Relaxed point defects in Sn4B2O11 (P2)

Each is one defect in a periodic cell, named by the atoms that it adds and removes. Nearby atoms may have rearranged, and its site needn't be the most stable one. Unless it was free, the lattice is the bulk crystal's, which may come from another functional.

One O vacancy (B12O65Sn24, charge +2), loosely relaxed in r2SCAN:
101
Lattice="-6.2616 0 -9.0972 7.1319 0 -8.9488 6.6967 -9.6648 0.0742" pbc="T T T"
O 3.834 -4.804 -16.438
Sn 5.845 -7.989 -16.342
Sn 2.533 -3.181 -16.25
O 1.216 -1.521 -16.231
O 5.366 -9.598 -15.006
O 5.756 -6.362 -15.033
O 2.659 -6.629 -14.275
O 2.739 -3.332 -14.272
O 3.037 -0.043 -14.302
B 4.497 -9.617 -13.896
B 6.114 -6.187 -13.672
O 7.351 -5.601 -13.461
O 0.655 -2.397 -13.536
B 1.863 -6.185 -13.311
B 1.877 -2.981 -13.328
B 10.206 -9.618 -13.025
O -1.73 -0.045 -12.768
O 5.272 -6.563 -12.727
O 5.265 -3.29 -12.731
O 2.244 -3.156 -11.962
O 9.337 -9.599 -11.916
O 2.201 -6.382 -11.944
O 8.944 -6.363 -11.889
Sn 5.44 -9.622 -10.751
O 6.818 -8.056 -10.836
Sn 5.485 -6.395 -10.751
Sn -1.222 -3.181 -10.822
O 0.092 -1.521 -10.838
O 0.102 -4.785 -10.743
O 6.798 -4.78 -10.688
Sn 5.475 -3.183 -10.733
O 6.784 -1.514 -10.742
Sn 8.859 -7.991 -10.582
Sn 2.138 -4.774 -10.568
O 4.169 -4.792 -10.564
O -2.531 -1.588 -10.601
Sn 2.135 -1.567 -10.636
O 4.192 -1.565 -10.561
Sn 12.164 -9.608 -10.524
Sn 2.154 -7.987 -10.541
O 4.184 -7.996 -10.527
Sn 8.835 -4.785 -10.491
O 10.898 -7.996 -10.44
O 2.038 -9.612 -9.311
O 8.73 -9.611 -9.343
O 2.015 -6.393 -9.305
O 8.714 -6.425 -9.274
O 2.048 -3.146 -9.334
O 8.713 -3.178 -9.235
O 5.533 -9.612 -8.661
O -1.144 -6.422 -8.7
O 5.556 -6.393 -8.669
O -1.142 -3.178 -8.74
O 5.523 -3.149 -8.64
O 12.234 -9.61 -8.48
Sn -1.261 -4.783 -7.48
O -3.292 -1.588 -7.523
Sn -1.256 -1.572 -7.512
O 3.388 -7.993 -7.446
Sn 5.417 -7.986 -7.432
O 10.066 -7.994 -7.383
O 3.401 -4.792 -7.408
Sn 5.434 -4.775 -7.403
O 3.377 -1.563 -7.412
Sn 8.798 -9.605 -7.3
O 0.775 -4.78 -7.284
Sn 5.436 -1.568 -7.34
Sn 2.133 -9.621 -7.222
O 7.453 -8.05 -7.177
Sn 2.083 -6.396 -7.223
Sn 8.768 -6.395 -7.176
O 7.468 -4.783 -7.229
Sn 2.092 -3.181 -7.241
O 0.785 -1.512 -7.231
O 0.753 -8.059 -7.136
O 5.276 -9.605 -6.056
O -1.348 -3.148 -6.112
O 5.368 -6.381 -6.029
O 5.326 -3.155 -6.012
O 2.299 -6.561 -5.246
O 2.305 -3.289 -5.243
O 9.268 -9.59 -5.099
B 5.606 -9.482 -4.738
B 5.707 -6.184 -4.662
B -1.009 -2.983 -4.744
B 5.694 -2.98 -4.646
O 0.219 -2.39 -4.512
O 6.915 -9.214 -4.437
O 6.916 -5.538 -4.438
B 1.455 -6.187 -4.301
B 1.447 -2.983 -4.281
B 8.225 -9.482 -4.139
O 4.563 -9.59 -3.778
O 4.912 -6.629 -3.698
O 4.833 -3.332 -3.702
O 1.786 -3.149 -2.912
O 8.556 -9.606 -2.82
O 6.378 -8.05 -1.698
Sn 5.061 -6.397 -1.7
O 3.74 -4.802 -1.535
Sn 1.693 -1.571 -1.512

One B vacancy (B11O66Sn24, charge -3), loosely relaxed in r2SCAN:
101
Lattice="-6.2616 0 -9.0972 7.1319 0 -8.9488 6.6967 -9.6648 0.0742" pbc="T T T"
Sn 5.867 -8.01 -16.457
O 3.852 -4.775 -16.453
O 1.202 -1.572 -16.37
Sn 2.541 -3.181 -16.289
O 5.819 -9.604 -15.061
O 5.809 -6.375 -15.034
O 2.817 -6.336 -14.279
O 2.713 -3.288 -14.303
O 2.658 -0.149 -14.289
B 6.136 -9.403 -13.702
B 6.131 -6.18 -13.67
O 0.65 -2.332 -13.554
O 7.342 -8.767 -13.451
O 7.34 -5.526 -13.45
B 1.773 -6.575 -13.366
B 1.872 -2.96 -13.344
B 8.557 -9.413 -13.244
O -1.406 -0.124 -12.83
O 5.334 -6.601 -12.706
O 5.307 -3.414 -12.716
O 2.202 -3.158 -11.983
O 8.891 -9.606 -11.881
O 2.264 -6.399 -11.921
O 8.887 -6.376 -11.883
Sn 5.451 -9.623 -10.757
Sn 12.156 -9.632 -10.763
Sn -1.248 -3.189 -10.791
O 0.087 -1.584 -10.771
O 6.792 -8.008 -10.678
Sn 5.442 -6.419 -10.702
O 0.074 -4.787 -10.711
Sn 2.125 -4.813 -10.657
Sn 5.45 -3.189 -10.735
O -2.553 -1.584 -10.734
Sn 2.094 -7.989 -10.603
O 4.145 -8.029 -10.629
O 4.165 -4.811 -10.572
O 6.778 -4.816 -10.62
Sn 2.122 -1.587 -10.571
Sn 8.818 -8.009 -10.487
O 10.824 -7.983 -10.452
Sn 8.811 -4.793 -10.497
O 6.795 -1.665 -10.478
O 4.122 -1.65 -10.467
O 2.058 -3.234 -9.351
O 2.091 -9.621 -9.347
O 8.752 -9.636 -9.251
O 2.085 -6.385 -9.316
O 8.814 -3.182 -9.268
O 8.778 -6.396 -9.234
O 5.489 -9.621 -8.743
O -1.23 -6.365 -8.701
O -1.217 -3.146 -8.707
O 12.169 -9.626 -8.609
O 5.467 -6.452 -8.611
O 5.454 -3.233 -8.623
O -3.313 -1.58 -7.501
O 3.377 -8.018 -7.391
Sn -1.259 -4.752 -7.438
O 3.405 -4.815 -7.365
Sn 5.444 -4.826 -7.361
O 0.817 -1.627 -7.424
O 3.404 -1.568 -7.352
Sn 5.434 -1.574 -7.445
Sn -1.25 -1.502 -7.43
Sn 2.113 -9.633 -7.264
Sn 5.44 -8.074 -7.311
O 10.108 -8.053 -7.284
O 0.765 -8.023 -7.335
O 7.507 -7.977 -7.3
Sn 2.094 -6.412 -7.254
O 0.774 -4.794 -7.306
O 7.479 -4.782 -7.273
Sn 2.121 -3.202 -7.26
Sn 8.744 -9.63 -7.153
Sn 8.831 -6.395 -7.119
O 5.494 -9.634 -6.127
O -1.368 -3.138 -6.082
O 5.312 -6.391 -5.998
O 5.356 -3.159 -6.019
O 2.215 -6.595 -5.257
O 2.279 -3.373 -5.262
O 2.012 -0.212 -5.252
B 5.699 -2.971 -4.66
B -1.021 -2.94 -4.713
B 5.672 -6.218 -4.621
O 0.224 -2.403 -4.515
O 6.897 -5.647 -4.414
O 7.521 -7.951 -4.311
B 1.412 -6.181 -4.293
B 1.434 -2.999 -4.311
B 8.152 -9.147 -4.204
O 4.785 -6.533 -3.682
O 4.881 -3.354 -3.694
O -1.65 -0.321 -3.713
O 8.345 -9.597 -2.857
O 1.781 -3.192 -2.944
Sn 5.009 -6.405 -1.707
O 3.712 -4.792 -1.558
Sn 1.669 -1.563 -1.597
O 6.328 -7.959 -1.513

One B vacancy (B11O66Sn24, charge -2, atomic moments summing to 0.8 μB), loosely relaxed in r2SCAN:
101
Lattice="-6.2616 0 -9.0972 7.1319 0 -8.9488 6.6967 -9.6648 0.0742" pbc="T T T"
O 3.853 -4.776 -16.469
Sn 5.87 -8.004 -16.415
O 1.204 -1.575 -16.367
Sn 2.545 -3.181 -16.294
O 5.809 -9.607 -15.036
O 5.812 -6.367 -15.03
O 2.811 -6.329 -14.283
O 2.716 -3.284 -14.308
O 2.648 -0.149 -14.289
B 6.133 -9.4 -13.677
B 6.136 -6.171 -13.662
O 0.646 -2.341 -13.552
O 7.337 -8.753 -13.447
B 1.775 -6.578 -13.374
O 7.345 -5.514 -13.447
B 1.873 -2.963 -13.35
B 8.549 -9.405 -13.247
O -1.401 -0.126 -12.804
O 5.339 -6.59 -12.7
O 5.305 -3.364 -12.708
O 2.208 -3.159 -11.986
O 8.887 -9.603 -11.884
O 2.262 -6.411 -11.924
O 8.892 -6.378 -11.884
Sn -1.242 -3.183 -10.781
O 0.089 -1.583 -10.761
Sn 5.458 -9.63 -10.732
O 6.792 -8.013 -10.667
Sn 5.445 -6.426 -10.694
O 0.076 -4.793 -10.706
Sn 2.128 -4.817 -10.664
Sn 5.461 -3.198 -10.719
O -2.551 -1.583 -10.715
Sn 12.16 -9.624 -10.637
Sn 2.108 -7.993 -10.608
O 4.152 -8.038 -10.616
O 4.17 -4.808 -10.572
O 6.78 -4.811 -10.62
Sn 2.116 -1.583 -10.588
O 4.146 -1.602 -10.582
O 6.777 -1.601 -10.583
Sn 8.814 -8.009 -10.491
O 10.837 -8.007 -10.461
Sn 8.816 -4.792 -10.502
O 2.069 -9.622 -9.352
O 2.097 -3.222 -9.367
O 8.782 -9.641 -9.26
O 2.067 -6.396 -9.326
O 8.774 -3.171 -9.28
O 8.787 -6.399 -9.241
O 5.493 -9.623 -8.709
O -1.217 -6.388 -8.707
O -1.212 -3.144 -8.702
O 12.173 -9.633 -8.561
O 5.47 -6.458 -8.609
O 5.46 -3.209 -8.627
Sn -1.254 -4.759 -7.457
O -3.306 -1.579 -7.499
O 3.382 -8.028 -7.393
O 3.405 -4.812 -7.379
Sn 5.442 -4.832 -7.373
O 0.818 -1.621 -7.422
O 3.413 -1.574 -7.368
Sn 5.438 -1.582 -7.388
Sn -1.244 -1.508 -7.414
Sn 2.111 -9.636 -7.265
Sn 5.445 -8.075 -7.292
O 0.767 -8.026 -7.333
O 7.512 -7.988 -7.303
O 10.112 -8.049 -7.289
Sn 2.101 -6.417 -7.259
O 0.782 -4.797 -7.325
O 7.477 -4.78 -7.28
Sn 2.119 -3.198 -7.27
Sn 8.756 -9.636 -7.161
Sn 8.827 -6.395 -7.125
O 5.497 -9.639 -6.085
O -1.352 -3.16 -6.082
O 5.31 -6.391 -5.997
O 5.35 -3.18 -6.009
O 2.216 -6.591 -5.261
O 2.264 -3.367 -5.27
O 2.073 -0.208 -5.258
B -1.006 -2.953 -4.72
B 5.669 -6.225 -4.62
B 5.698 -2.989 -4.648
O 0.218 -2.366 -4.514
O 6.891 -5.655 -4.405
O 7.532 -7.97 -4.33
B 1.416 -6.176 -4.296
B 1.429 -2.979 -4.317
B 8.206 -9.142 -4.22
O 4.788 -6.571 -3.681
O 4.879 -3.368 -3.683
O -1.958 -0.305 -3.704
O 8.362 -9.599 -2.866
O 1.77 -3.18 -2.948
Sn 5.009 -6.4 -1.707
O 6.319 -8.006 -1.588
O 3.715 -4.79 -1.553
Sn 1.678 -1.559 -1.604

One Sn vacancy (B12O66Sn23, charge -4), loosely relaxed in r2SCAN:
101
Lattice="-6.2616 0 -9.0972 7.1319 0 -8.9488 6.6967 -9.6648 0.0742" pbc="T T T"
Sn 5.898 -8.009 -16.379
O 3.845 -4.827 -16.399
O 1.232 -1.565 -16.369
Sn 2.549 -3.194 -16.284
O 5.814 -9.632 -15.008
O 5.806 -6.344 -15
O 2.704 -3.347 -14.286
O 2.649 -0.213 -14.26
O 2.702 -6.538 -14.239
B 6.15 -9.417 -13.655
B 6.143 -6.137 -13.645
O 0.656 -2.326 -13.57
O 7.357 -8.754 -13.455
O 7.362 -5.497 -13.442
B 1.837 -6.168 -13.312
B 1.864 -2.964 -13.344
B 8.559 -9.415 -13.24
O -1.358 -0.134 -12.761
O 5.331 -6.52 -12.68
O 5.295 -3.264 -12.745
O 2.196 -3.159 -11.982
O 8.906 -9.588 -11.878
O 2.143 -6.398 -11.945
O 8.898 -6.38 -11.877
Sn -1.23 -3.182 -10.798
O -2.555 -1.616 -10.752
O 0.111 -1.607 -10.813
Sn 5.464 -9.626 -10.675
O 4.142 -8.027 -10.699
O 6.805 -8.014 -10.737
Sn 5.462 -6.416 -10.665
O 0.089 -4.781 -10.692
O 4.139 -4.77 -10.689
O 6.803 -4.75 -10.735
Sn 5.456 -3.187 -10.737
O 6.779 -1.58 -10.654
Sn 12.155 -9.616 -10.615
Sn 2.14 -8.021 -10.554
Sn 2.124 -4.794 -10.596
Sn 2.123 -1.567 -10.603
O 4.156 -1.584 -10.582
Sn 8.8 -8.009 -10.467
O 10.841 -8.006 -10.453
Sn 8.82 -4.79 -10.52
O 2.06 -9.662 -9.351
O 2.065 -6.391 -9.351
O 2.079 -3.179 -9.362
O 8.812 -9.651 -9.27
O 8.802 -6.379 -9.265
O 8.774 -3.187 -9.28
O -1.173 -0.027 -8.813
O -1.209 -6.385 -8.688
O 5.524 -6.346 -8.729
O -1.207 -3.17 -8.718
O 12.183 -9.641 -8.551
O 5.49 -3.202 -8.648
O 3.383 -4.771 -7.474
O -3.295 -1.62 -7.494
Sn -1.238 -1.442 -7.496
O 3.354 -8.049 -7.435
Sn 5.442 -4.914 -7.426
Sn -1.239 -4.759 -7.445
O 0.817 -1.613 -7.352
O 3.405 -1.561 -7.382
Sn 5.448 -1.591 -7.388
O 0.749 -8.021 -7.306
O 7.566 -8.026 -7.263
O 10.173 -8.026 -7.271
O 0.803 -4.829 -7.33
Sn 2.111 -3.196 -7.27
Sn 2.184 -9.613 -7.243
Sn 8.748 -9.6 -7.153
Sn 2.207 -6.458 -7.247
Sn 8.752 -6.452 -7.152
O 7.5 -4.778 -7.249
O -1.294 -3.161 -6.111
O 5.341 -3.131 -6.025
O 5.123 -6.047 -5.852
O -1.355 -0.268 -5.938
O 2.262 -3.384 -5.268
O 2.23 -6.589 -5.234
O 2.241 -0.181 -5.226
B -0.992 -2.927 -4.76
B 5.655 -9.479 -4.65
B 5.698 -2.967 -4.682
B 5.638 -6.03 -4.619
O 0.241 -2.335 -4.507
O 6.88 -8.814 -4.421
O 6.93 -5.477 -4.437
B 1.425 -6.173 -4.286
B 1.443 -2.982 -4.314
B 8.084 -9.432 -4.226
O 4.906 -3.382 -3.702
O -1.884 -0.028 -3.688
O 4.937 -6.552 -3.597
O 1.791 -3.171 -2.955
O 8.437 -9.61 -2.854
Sn 5.037 -6.408 -1.647
O 3.725 -4.792 -1.562
Sn 1.688 -1.571 -1.584
O 6.355 -8.02 -1.536

One Sn vacancy (B12O66Sn23, charge -3, atomic moments summing to 0.8 μB), loosely relaxed in r2SCAN:
101
Lattice="-6.2616 0 -9.0972 7.1319 0 -8.9488 6.6967 -9.6648 0.0742" pbc="T T T"
Sn 5.888 -8.007 -16.376
O 3.853 -4.816 -16.403
O 1.231 -1.567 -16.372
Sn 2.549 -3.191 -16.282
O 5.807 -9.621 -15.014
O 5.804 -6.353 -15.008
O 2.672 -6.575 -14.258
O 2.697 -3.355 -14.287
O 2.66 -0.205 -14.267
B 6.151 -9.414 -13.66
B 6.142 -6.145 -13.652
O 0.658 -2.318 -13.559
O 7.361 -8.756 -13.461
O 7.359 -5.503 -13.446
B 1.825 -6.175 -13.319
B 1.864 -2.963 -13.339
B 8.562 -9.417 -13.246
O -1.355 -0.138 -12.767
O 5.325 -6.526 -12.69
O 5.3 -3.273 -12.735
O 2.152 -6.395 -11.957
O 2.199 -3.16 -11.978
O 8.907 -9.598 -11.883
O 8.904 -6.375 -11.884
Sn -1.23 -3.178 -10.793
O 0.11 -1.597 -10.79
Sn 5.464 -9.627 -10.685
O 4.149 -8.027 -10.692
O 6.804 -8.014 -10.726
Sn 5.465 -6.415 -10.677
O 0.089 -4.786 -10.684
O 4.143 -4.781 -10.671
O 6.802 -4.76 -10.719
Sn 5.456 -3.191 -10.731
O -2.551 -1.605 -10.736
Sn 12.162 -9.61 -10.61
Sn 2.141 -8.022 -10.579
Sn 2.126 -4.791 -10.596
Sn 2.123 -1.571 -10.598
O 4.158 -1.575 -10.574
O 6.778 -1.577 -10.636
Sn 8.81 -8.005 -10.505
O 10.841 -8.009 -10.452
Sn 8.819 -4.789 -10.522
O 2.075 -9.649 -9.354
O 2.083 -6.403 -9.355
O 2.082 -3.181 -9.355
O 8.79 -9.629 -9.267
O 8.782 -6.398 -9.263
O 8.774 -3.187 -9.277
O -1.16 -0.003 -8.798
O -1.219 -6.388 -8.687
O 5.521 -6.364 -8.715
O -1.205 -3.168 -8.716
O 5.49 -3.205 -8.644
O 12.173 -9.637 -8.546
O 3.385 -4.776 -7.468
O -3.294 -1.613 -7.506
Sn -1.24 -1.453 -7.491
O 3.374 -8.048 -7.391
Sn 5.439 -4.904 -7.415
Sn -1.236 -4.755 -7.442
O 0.812 -1.602 -7.355
O 3.416 -1.572 -7.392
Sn 5.451 -1.595 -7.383
O 0.753 -8.022 -7.322
O 10.139 -8.023 -7.284
Sn 2.189 -6.447 -7.252
O 0.802 -4.825 -7.339
O 7.497 -4.784 -7.259
Sn 2.109 -3.193 -7.266
Sn 2.17 -9.622 -7.248
Sn 8.778 -9.635 -7.161
O 7.533 -8.024 -7.181
Sn 8.776 -6.414 -7.167
O -1.294 -3.163 -6.102
O 5.348 -3.132 -6.017
O 5.138 -6.073 -5.862
O -1.383 -0.262 -5.941
O 2.26 -3.379 -5.268
O 2.23 -6.591 -5.245
O 2.258 -0.163 -5.241
B 5.653 -9.475 -4.659
B 5.701 -2.961 -4.671
B -0.989 -2.929 -4.75
B 5.632 -6.039 -4.618
O 6.886 -8.809 -4.463
O 0.24 -2.327 -4.503
O 6.923 -5.479 -4.438
B 1.426 -6.173 -4.295
B 1.442 -2.977 -4.312
B 8.089 -9.431 -4.244
O 4.906 -3.376 -3.693
O -1.864 -0.026 -3.684
O 4.925 -6.549 -3.597
O 1.79 -3.169 -2.952
O 8.426 -9.613 -2.871
Sn 5.038 -6.414 -1.649
Sn 1.69 -1.57 -1.583
O 6.362 -8.018 -1.546
O 3.725 -4.797 -1.549

One interstitial O atom (B12O67Sn24, charge -2), loosely relaxed in r2SCAN:
103
Lattice="-6.2616 0 -9.0972 7.1319 0 -8.9488 6.6967 -9.6648 0.0742" pbc="T T T"
Sn 5.875 -8.005 -16.41
O 3.829 -4.803 -16.434
O 1.208 -1.557 -16.359
Sn 2.531 -3.179 -16.278
O 5.797 -9.593 -15.019
O 5.808 -6.401 -15.049
O 2.695 -6.58 -14.283
O 2.682 -3.369 -14.285
O 2.651 -0.145 -14.29
B 6.141 -9.381 -13.654
B 6.151 -6.193 -13.692
O 7.351 -8.718 -13.467
O 7.383 -5.616 -13.466
O 0.674 -2.29 -13.542
B 8.551 -9.387 -13.254
B 1.872 -6.183 -13.33
B 1.874 -2.953 -13.326
O -1.344 -0.12 -12.751
O 5.316 -6.588 -12.736
O 5.35 -3.488 -12.71
O 2.212 -6.375 -11.972
O 2.203 -3.156 -11.962
O 8.869 -9.59 -11.884
O 8.945 -6.399 -11.889
Sn 5.471 -6.394 -10.755
Sn 5.465 -3.185 -10.785
Sn 5.476 -9.636 -10.667
Sn 12.133 -9.594 -10.694
O 0.095 -4.776 -10.704
Sn -1.24 -3.169 -10.738
O -2.536 -1.562 -10.658
O 0.104 -1.572 -10.724
O 6.775 -1.55 -10.701
Sn 2.138 -8.021 -10.612
O 4.172 -8.016 -10.591
O 6.79 -8.004 -10.628
Sn 2.127 -4.781 -10.581
O 4.156 -4.806 -10.57
O 6.808 -4.801 -10.631
Sn 2.129 -1.557 -10.581
O 4.153 -1.573 -10.599
Sn 8.83 -8.008 -10.502
Sn 8.844 -4.792 -10.503
O 10.845 -7.966 -10.386
O 2.064 -9.638 -9.356
O 2.061 -6.405 -9.37
O 8.75 -6.398 -9.252
O 2.076 -3.167 -9.325
O 8.745 -3.172 -9.262
O 8.769 -9.622 -9.24
O -1.178 -6.403 -8.716
O 5.508 -6.361 -8.665
O 5.499 -3.153 -8.667
O -1.213 -3.117 -8.674
O 5.514 -9.647 -8.604
O 12.185 -9.616 -8.582
O 3.359 -7.967 -7.558
Sn -1.241 -4.782 -7.485
O -3.322 -1.586 -7.474
Sn 5.423 -7.952 -7.432
O 0.821 -4.817 -7.399
O 3.409 -4.783 -7.438
Sn 5.433 -4.746 -7.401
O 3.406 -1.576 -7.391
Sn 5.438 -1.546 -7.392
Sn 2.129 -9.608 -7.262
O 0.772 -8.022 -7.336
O 10.104 -8.016 -7.316
Sn 2.104 -6.403 -7.275
O 7.471 -4.78 -7.255
O 7.482 -7.991 -7.243
Sn 8.803 -6.399 -7.173
Sn 2.086 -3.178 -7.221
O 0.775 -1.552 -7.238
Sn -1.303 -1.529 -7.19
Sn 8.791 -9.62 -7.136
O 5.032 -9.273 -6.073
O -1.163 -3.38 -6.105
O 5.331 -6.289 -6.025
O 5.366 -3.124 -5.998
O 2.284 -6.62 -5.279
O 2.364 -3.468 -5.258
O 2.36 -0.093 -5.235
O -1.521 -1.464 -5.075
B -1.281 -0.047 -4.768
B 5.67 -6.113 -4.664
B -1.033 -2.778 -4.718
B 5.714 -2.927 -4.63
O 6.813 -9.277 -4.535
O 6.924 -5.549 -4.448
O 0.351 -2.55 -4.359
B 8.078 -9.587 -4.26
B 1.464 -6.233 -4.312
B 1.546 -3.112 -4.263
O 4.827 -6.41 -3.694
O 4.917 -3.32 -3.655
O 4.617 -9.279 -3.626
O 8.475 -9.631 -2.869
O 1.987 -3.231 -2.901
Sn 5.034 -6.397 -1.71
O 6.364 -7.989 -1.641
Sn 1.689 -1.577 -1.603
O 3.745 -4.804 -1.488

One interstitial O atom (B12O67Sn24, charge -1, atomic moments summing to 0.9 μB), loosely relaxed in r2SCAN:
103
Lattice="-6.2616 0 -9.0972 7.1319 0 -8.9488 6.6967 -9.6648 0.0742" pbc="T T T"
Sn 5.876 -7.982 -16.409
O 3.84 -4.791 -16.415
O 1.212 -1.566 -16.361
Sn 2.543 -3.176 -16.274
O 5.806 -9.583 -15.041
O 5.805 -6.357 -15.029
O 2.687 -6.576 -14.278
O 2.696 -3.36 -14.282
O 2.651 -0.138 -14.297
B 6.139 -9.386 -13.678
B 6.16 -6.173 -13.666
O 7.343 -8.731 -13.46
O 7.395 -5.595 -13.456
O 0.669 -2.309 -13.546
B 8.548 -9.391 -13.257
B 1.863 -6.177 -13.326
B 1.877 -2.958 -13.327
O -1.369 -0.143 -12.799
O 5.334 -6.602 -12.723
O 5.536 -3.603 -12.691
O 2.192 -6.378 -11.965
O 2.21 -3.16 -11.963
O 8.88 -9.594 -11.891
O 8.945 -6.403 -11.882
Sn -1.234 -3.179 -10.789
Sn 5.478 -3.204 -10.768
Sn 5.465 -9.629 -10.73
Sn 12.14 -9.595 -10.65
Sn 5.472 -6.405 -10.74
O 0.099 -4.783 -10.72
O -2.534 -1.579 -10.677
O 0.095 -1.573 -10.739
O 4.167 -1.567 -10.658
O 6.769 -1.531 -10.731
Sn 2.141 -8.02 -10.612
O 4.168 -8.016 -10.597
O 6.792 -8.014 -10.64
Sn 2.132 -4.786 -10.575
O 4.158 -4.81 -10.583
O 6.803 -4.826 -10.56
Sn 2.122 -1.562 -10.592
Sn 8.825 -8.009 -10.506
Sn 8.834 -4.796 -10.504
O 10.856 -7.98 -10.413
O 2.063 -9.634 -9.352
O 2.062 -6.413 -9.35
O 8.795 -9.626 -9.255
O 2.1 -3.168 -9.331
O 8.756 -3.171 -9.263
O 8.782 -6.406 -9.247
O 5.501 -9.622 -8.672
O -1.189 -6.365 -8.691
O 5.487 -6.386 -8.653
O -1.208 -3.157 -8.723
O 5.486 -3.154 -8.668
O 12.185 -9.611 -8.569
O 3.382 -7.999 -7.458
O -3.313 -1.57 -7.493
Sn 5.43 -7.982 -7.424
O 3.414 -4.791 -7.43
Sn 5.44 -4.765 -7.408
Sn -1.244 -4.736 -7.419
O 3.413 -1.565 -7.379
Sn -1.271 -1.542 -7.426
Sn 5.443 -1.55 -7.393
Sn 2.106 -9.616 -7.268
O 0.776 -8.006 -7.332
O 10.107 -8.013 -7.302
Sn 2.11 -6.397 -7.258
O 0.805 -4.79 -7.343
O 7.476 -4.781 -7.257
O 0.791 -1.559 -7.332
Sn 8.792 -9.618 -7.162
O 7.48 -7.995 -7.242
Sn 8.807 -6.395 -7.169
Sn 2.109 -3.175 -7.223
O 5.242 -9.491 -6.132
O -1.283 -3.146 -6.115
O 5.341 -6.343 -6.018
O 5.374 -3.143 -6.02
O 2.293 -6.609 -5.265
O 2.373 -3.448 -5.25
O 2.257 -0.089 -5.257
B -1.238 -0.073 -4.768
B 5.688 -6.165 -4.659
B 5.718 -2.953 -4.654
B -1.039 -2.696 -4.644
O -1.712 -1.405 -4.633
O 6.914 -5.539 -4.452
O 0.375 -2.386 -4.539
O 6.753 -9.244 -4.334
B 1.47 -6.222 -4.303
B 1.51 -3.056 -4.309
B 8.05 -9.584 -4.22
O 4.511 -9.228 -3.685
O 4.885 -6.552 -3.679
O 4.908 -3.358 -3.692
O 8.527 -9.632 -2.861
O 1.839 -3.221 -2.922
Sn 5.034 -6.388 -1.679
O 6.355 -8.008 -1.636
Sn 1.691 -1.578 -1.597
O 3.735 -4.798 -1.548

One interstitial B atom (B13O66Sn24, charge +3), loosely relaxed in r2SCAN:
103
Lattice="-6.2616 0 -9.0972 7.1319 0 -8.9488 6.6967 -9.6648 0.0742" pbc="T T T"
Sn 5.885 -8.02 -16.386
O 3.874 -4.808 -16.385
Sn 2.546 -3.214 -16.258
O 1.263 -1.544 -16.239
O 5.859 -6.399 -15.057
O 5.811 -9.606 -15.033
O 2.705 -6.618 -14.259
O 2.639 -3.447 -14.27
O 3.154 -0.12 -14.137
B 6.321 -9.502 -13.724
O 7.651 -9.068 -13.719
B 6.196 -6.224 -13.69
O 4.683 -1.912 -13.587
O 0.652 -2.351 -13.462
O 7.433 -5.669 -13.443
B 1.889 -6.18 -13.316
B 1.85 -3.024 -13.294
B 8.804 -9.503 -13.178
O 6.572 -3.129 -12.878
O 5.325 -6.551 -12.75
O -1.168 -0.112 -12.791
O 2.226 -6.378 -11.951
O 2.24 -3.173 -11.941
O 8.997 -9.652 -11.833
O 8.977 -6.432 -11.843
Sn -1.191 -3.219 -10.858
Sn 5.48 -6.411 -10.765
O 4.242 -4.717 -10.766
Sn 5.515 -9.635 -10.748
O 6.834 -8.021 -10.663
O 0.132 -4.819 -10.738
O -2.486 -1.594 -10.695
O 0.123 -1.592 -10.651
O 4.241 -1.615 -10.697
O 6.827 -1.511 -10.697
Sn 2.175 -8.002 -10.602
O 4.21 -8.041 -10.622
Sn 2.175 -4.797 -10.579
O 6.817 -4.82 -10.618
Sn 5.602 -3.176 -10.646
Sn 12.176 -9.618 -10.524
Sn 8.862 -8.016 -10.453
O 10.892 -8.037 -10.482
Sn 8.864 -4.816 -10.458
Sn 2.166 -1.623 -10.532
O 2.122 -9.648 -9.379
O 2.207 -6.409 -9.321
O 2.155 -3.22 -9.291
O 8.858 -9.66 -9.249
O 8.79 -6.42 -9.211
O 8.802 -3.16 -9.241
O -1.197 -3.26 -8.794
O -1.179 -6.467 -8.744
O 5.422 -6.353 -8.676
O 5.472 -9.595 -8.643
O 5.536 -3.157 -8.607
O 5.493 -0.002 -8.581
Sn -1.23 -1.623 -7.668
Sn 5.448 -7.956 -7.456
Sn -1.226 -4.853 -7.53
O 3.434 -8.058 -7.357
O 0.803 -4.844 -7.386
Sn 5.453 -4.777 -7.363
O -3.253 -1.573 -7.424
O 0.757 -1.538 -7.364
Sn 2.123 -9.634 -7.346
O 0.823 -8.045 -7.35
O 10.109 -8.032 -7.308
O 7.492 -4.813 -7.284
O 3.398 -1.638 -7.317
Sn 5.444 -1.579 -7.307
Sn 8.837 -9.646 -7.176
O 7.46 -8.057 -7.234
Sn 2.14 -6.415 -7.219
O 3.408 -4.763 -7.22
Sn 2.045 -3.195 -7.193
Sn 8.815 -6.417 -7.135
O -1.237 -3.163 -6.22
O 5.408 -6.397 -6.03
O 5.418 -3.171 -6.003
O 5.195 -9.642 -5.827
O 1.528 -3.172 -5.256
O 2.305 -0.169 -5.271
O 2.335 -6.67 -5.231
B -1.44 -2.762 -4.933
B -2.65 -0.566 -4.83
B 5.744 -6.181 -4.662
B 5.799 -9.176 -4.623
B 5.712 -2.985 -4.637
O 7.018 -8.712 -4.453
O 6.945 -5.526 -4.446
B 1.518 -6.279 -4.264
B 8.243 -9.402 -4.228
B 0.891 -3.24 -4.122
O 4.812 -9.455 -3.699
O 4.931 -6.619 -3.717
O 4.836 -3.381 -3.731
O 8.517 -9.606 -2.875
O 1.591 -3.233 -2.902
Sn 5.057 -6.416 -1.727
O 6.385 -8.048 -1.643
O 3.749 -4.817 -1.587
Sn 1.757 -1.588 -1.61
